Relaxed structures from a DFT study of the etch step (*O)2Si(CH3)2 + HCl(g) → (*O)2SiCl(CH3) + CH4(g) (HCl replacing CH3) on amorphous SiO2 with 4.1 Si-CH3 per nm²

They can include metastable forms, forms that only their symmetry keeps from distorting, and reference structures, such as a clean host or a free molecule. Many lattices were held, and may come from another functional. Learned potentials proposed many of the starting structures, and made any amorphous part.

A slab (5 C, 1 Cl, 21 H, 54 O and 29 Si atoms), relaxed in r2SCAN+rVV10 with the first 34 atoms held:
110
Lattice="12.0481 0 0 -0.1842 12.0409 0 0 0 25" pbc="T T F"
H 6.495 8.504 6
H 1.397 2.37 6.221
H 5.891 4.253 6.189
H 11.44 11.547 6.235
O 0.269 11.591 6.618
O 0.771 2.226 6.933
O 8.161 3.645 7.092
H 10.633 4.226 7.212
Si 6.606 3.958 7.436
Si 6.571 8.685 7.449
Si 0.771 0.764 7.654
O 7.192 10.182 7.744
H 2.94 4.14 7.884
Si 9.444 3.98 8.027
O 5.941 2.668 8.148
O 7.549 7.546 8.092
O 5.076 8.57 8.086
O 2.237 0.405 8.21
O 6.488 5.182 8.481
O 9.145 0.083 8.704
O 11.695 0.874 8.784
O 9.067 5.368 8.81
O 3.884 10.753 8.875
O 9.703 2.679 8.951
Si 7.654 6.183 8.968
Si 7.948 10.878 9.001
Si 3.326 0.06 9.347
Si 10.2 1.178 9.301
Si 4.285 9.267 9.312
O 8.806 9.659 9.647
O 2.968 8.441 9.835
O 6.863 11.426 10.101
O 5.329 9.28 10.562
O 2.308 11.819 10.685
Si 2.995 4.303 9.335
O 2.984 5.898 9.479
O 4.469 1.165 9.658
Si 5.356 2.519 9.667
O 4.366 3.746 9.987
O 1.776 3.624 10.168
O 7.332 6.455 10.53
Si 2.851 7.03 10.594
O 6.515 2.623 10.812
O 10.336 1.088 10.903
Si 9.233 9.49 11.201
O 1.424 6.817 11.342
O 10.712 10.052 11.436
O 11.71 3.274 11.594
O 4.151 7.027 11.58
Si 1.284 3.338 11.689
O 9.051 7.977 11.712
Si 7.106 11.449 11.713
O 9.015 3.143 11.824
Si 10.439 2.334 11.938
Si 4.978 8.401 11.916
Si 7.569 2.403 12.027
Si 7.701 7.109 11.956
Si 2.034 0.319 12.135
O 7.921 0.836 12.067
O 8.214 10.357 12.092
O 1.977 1.953 12.217
O 0.349 11.853 12.374
O 6.426 7.974 12.51
O 1.672 4.594 12.679
O 5.891 11.195 12.745
Si 1.188 6.154 12.811
O 3.957 9.249 12.839
Si 11.456 10.611 12.757
O 8.062 6.011 13.076
O 0.316 9.349 13.208
O 2.813 11.673 13.248
O 10.725 1.779 13.416
O 7.048 2.723 13.535
O 11.741 6.186 13.462
O 1.966 7.208 13.798
Si 3.391 10.311 13.932
O 10.404 11.199 13.862
H 10.375 4.295 14.216
H 8.855 3.484 14.31
Si 1.173 8.554 14.329
Si 6.007 11.17 14.409
Si 10.306 0.656 14.511
Si 8.615 5.878 14.593
H 8.316 10.275 14.65
C 9.44 4.255 14.78
O 6.198 0.659 14.91
O 8.747 0.976 14.858
Si 7.327 1.806 14.896
H 7.066 9.046 14.869
O 2.266 9.598 14.861
O 4.578 10.636 14.948
Si 11.351 6.648 15.016
O 9.757 6.983 14.972
C 7.33 10.088 15.07
O 0.09 8.032 15.408
H 0.349 0.701 15.783
H 9.666 3.986 15.81
Cl 7.036 6.212 15.847
H 11.96 4.382 15.88
C 11.336 0.813 16.024
H 7.378 10.212 16.156
C 11.924 5.403 16.26
C 7.067 2.748 16.45
H 6.088 3.232 16.408
H 11.195 1.785 16.503
H 0.886 5.685 16.568
H 11.077 0.037 16.75
H 7.802 3.508 16.699
H 11.296 5.416 17.156
H 7.036 2.015 17.262

A slab (5 C, 1 Cl, 21 H, 54 O and 29 Si atoms), relaxed in r2SCAN+rVV10 with the first 34 atoms held:
110
Lattice="12.0481 0 0 -0.1842 12.0409 0 0 0 25" pbc="T T F"
H 6.495 8.504 6
H 1.397 2.37 6.221
H 5.891 4.253 6.189
H 11.44 11.547 6.236
O 0.269 11.59 6.618
O 0.771 2.226 6.933
O 8.161 3.645 7.092
H 10.634 4.226 7.212
Si 6.606 3.958 7.436
Si 6.571 8.685 7.449
Si 0.771 0.764 7.654
O 7.192 10.182 7.744
H 2.94 4.14 7.884
Si 9.444 3.98 8.027
O 5.941 2.668 8.148
O 7.549 7.546 8.092
O 5.076 8.57 8.086
O 2.237 0.405 8.21
O 6.488 5.182 8.481
O 9.145 0.083 8.704
O 11.695 0.874 8.784
O 9.067 5.368 8.81
O 3.884 10.753 8.875
O 9.703 2.679 8.951
Si 7.654 6.183 8.968
Si 7.948 10.878 9
Si 3.326 0.06 9.346
Si 10.2 1.178 9.301
Si 4.285 9.267 9.312
O 8.806 9.659 9.647
O 2.968 8.441 9.835
O 6.863 11.426 10.101
O 5.329 9.28 10.562
O 2.308 11.819 10.685
Si 2.999 4.302 9.334
O 2.985 5.897 9.479
O 4.47 1.165 9.66
Si 5.359 2.52 9.671
O 4.37 3.749 9.986
O 1.783 3.616 10.163
O 7.324 6.456 10.526
Si 2.846 7.029 10.593
O 6.511 2.628 10.825
O 10.325 1.081 10.901
Si 9.221 9.49 11.204
O 1.415 6.818 11.332
O 10.705 10.037 11.436
O 11.709 3.265 11.569
O 4.143 7.03 11.584
Si 1.279 3.331 11.68
O 9.036 7.978 11.722
Si 7.101 11.46 11.713
O 9.018 3.144 11.8
Si 10.437 2.335 11.93
Si 4.972 8.403 11.917
Si 7.574 2.42 12.04
Si 7.692 7.1 11.953
Si 2.019 0.316 12.13
O 7.904 0.845 12.087
O 8.206 10.364 12.094
O 1.974 1.95 12.217
O 0.33 11.858 12.345
O 6.416 7.961 12.518
O 1.66 4.591 12.669
Si 11.456 10.609 12.747
O 5.874 11.196 12.731
Si 1.16 6.146 12.794
O 3.962 9.245 12.857
O 8.043 5.989 13.065
O 0.338 9.362 13.191
O 2.775 11.655 13.254
O 10.738 1.765 13.399
O 11.704 6.182 13.418
O 7.079 2.763 13.552
O 1.938 7.187 13.795
Si 3.371 10.304 13.941
O 10.411 11.188 13.862
Si 1.153 8.538 14.322
Si 5.987 11.202 14.394
Si 10.329 0.651 14.503
Si 8.519 5.885 14.609
H 7.071 9.074 14.742
H 8.3 10.334 14.709
Cl 9.477 4.079 14.819
O 6.222 0.692 14.876
O 8.774 0.97 14.866
Si 7.372 1.829 14.896
O 2.263 9.562 14.872
O 4.556 10.677 14.946
Si 11.323 6.608 14.981
O 9.718 6.923 14.982
C 7.296 10.096 15.055
H 6.279 5.389 15.418
O 0.035 8.017 15.366
H 0.392 0.695 15.74
C 7.08 6.064 15.728
H 6.699 7.087 15.668
H 0.022 4.382 15.782
C 11.384 0.815 15.999
H 7.276 10.134 16.149
C 11.944 5.376 16.212
H 11.257 1.795 16.468
C 7.093 2.685 16.504
H 6.141 3.221 16.478
H 0.865 5.721 16.584
H 11.134 0.049 16.738
H 7.874 3.368 16.828
H 7.336 5.857 16.769
H 11.27 5.287 17.068
H 6.991 1.894 17.253

A slab (5 C, 1 Cl, 21 H, 54 O and 29 Si atoms), relaxed in r2SCAN+rVV10 with the first 34 atoms held:
110
Lattice="12.0481 0 0 -0.1842 12.0409 0 0 0 25" pbc="T T F"
H 6.495 8.504 6
H 1.397 2.37 6.221
H 5.891 4.253 6.189
H 11.44 11.547 6.235
O 0.269 11.591 6.618
O 0.771 2.226 6.933
O 8.161 3.645 7.092
H 10.633 4.226 7.212
Si 6.606 3.958 7.436
Si 6.571 8.685 7.449
Si 0.771 0.764 7.654
O 7.192 10.182 7.744
H 2.94 4.14 7.884
Si 9.444 3.98 8.027
O 5.941 2.668 8.148
O 7.549 7.546 8.092
O 5.076 8.57 8.086
O 2.237 0.405 8.21
O 6.488 5.182 8.481
O 9.145 0.083 8.704
O 11.695 0.874 8.784
O 9.067 5.368 8.81
O 3.884 10.753 8.875
O 9.703 2.679 8.951
Si 7.654 6.183 8.968
Si 7.948 10.878 9.001
Si 3.326 0.06 9.347
Si 10.2 1.178 9.301
Si 4.285 9.267 9.312
O 8.806 9.659 9.647
O 2.968 8.441 9.835
O 6.863 11.426 10.101
O 5.329 9.28 10.562
O 2.308 11.819 10.685
Si 2.999 4.302 9.334
O 2.984 5.897 9.48
O 4.47 1.166 9.66
Si 5.359 2.52 9.67
O 4.371 3.75 9.986
O 1.784 3.615 10.163
O 7.323 6.455 10.527
Si 2.846 7.029 10.593
O 6.512 2.628 10.824
O 10.325 1.082 10.902
Si 9.222 9.49 11.205
O 1.414 6.817 11.332
O 10.705 10.038 11.439
O 11.71 3.266 11.567
O 4.142 7.03 11.584
Si 1.279 3.331 11.68
O 9.035 7.978 11.721
Si 7.101 11.46 11.712
O 9.018 3.145 11.8
Si 10.437 2.337 11.93
Si 4.972 8.403 11.917
Si 7.574 2.421 12.039
Si 7.692 7.1 11.953
Si 2.02 0.316 12.13
O 7.904 0.846 12.087
O 8.206 10.364 12.094
O 1.973 1.95 12.218
O 0.33 11.858 12.345
O 6.415 7.961 12.518
O 1.661 4.59 12.669
Si 11.455 10.61 12.749
O 5.874 11.198 12.731
Si 1.161 6.146 12.795
O 3.961 9.246 12.855
O 8.043 5.991 13.066
O 0.338 9.364 13.194
O 2.776 11.656 13.254
O 10.739 1.768 13.399
O 11.706 6.181 13.421
O 7.077 2.764 13.55
O 1.939 7.188 13.795
Si 3.373 10.304 13.941
O 10.411 11.191 13.864
Si 1.155 8.539 14.323
Si 5.989 11.2 14.393
Si 10.328 0.656 14.504
Si 8.52 5.891 14.611
H 7.075 9.073 14.737
H 8.303 10.333 14.701
Cl 9.474 4.083 14.824
O 6.224 0.69 14.876
O 8.774 0.976 14.868
Si 7.369 1.831 14.895
O 2.265 9.563 14.873
O 4.559 10.676 14.946
Si 11.325 6.609 14.984
O 9.721 6.927 14.981
C 7.3 10.095 15.05
H 6.293 5.376 15.448
O 0.038 8.017 15.369
H 6.677 7.09 15.633
H 0.39 0.706 15.747
C 7.081 6.078 15.729
H 0.021 4.384 15.79
C 11.38 0.824 16.001
H 7.284 10.131 16.144
C 11.945 5.379 16.218
H 11.247 1.803 16.469
C 7.079 2.688 16.5
H 6.096 3.168 16.482
H 0.867 5.724 16.588
H 11.13 0.058 16.741
H 7.823 3.418 16.805
H 7.346 5.914 16.776
H 11.272 5.293 17.075
H 7.033 1.902 17.26
